Relaxed structures from a DFT study of gaseous RuClBr3; name: tribromochlororuthenium

They can include metastable forms and fragments. An ion may have rearranged or come apart. Learned potentials proposed many of the starting structures.

The neutral form of RuClBr3 (3 Br, 1 Cl and 1 Ru atoms, singlet), relaxed in ωB97X-D3(BJ):
5
pbc="F F F"
Ru -0.017 0.049 -0.041
Cl -0.58 1.67 -1.352
Br -1.014 0.272 2.015
Br 2.254 -0.007 0.284
Br -0.643 -1.983 -0.905

The cation of RuClBr3 (3 Br, 1 Cl and 1 Ru atoms, charge +1, doublet), relaxed in ωB97X-D3(BJ):
5
pbc="F F F"
Ru -0.037 0.043 -0.036
Cl -0.556 1.637 -1.328
Br -0.954 0.251 2.007
Br 2.199 0.029 0.212
Br -0.653 -1.959 -0.855

The anion of RuClBr3 (3 Br, 1 Cl and 1 Ru atoms, charge -1, quartet), relaxed in ωB97X-D3(BJ):
5
pbc="F F F"
Ru -0.012 0.023 -0.022
Cl -1.509 1.179 -1.283
Br -0.553 1.343 1.935
Br 2.016 -0.775 1.016
Br 0.058 -1.77 -1.647
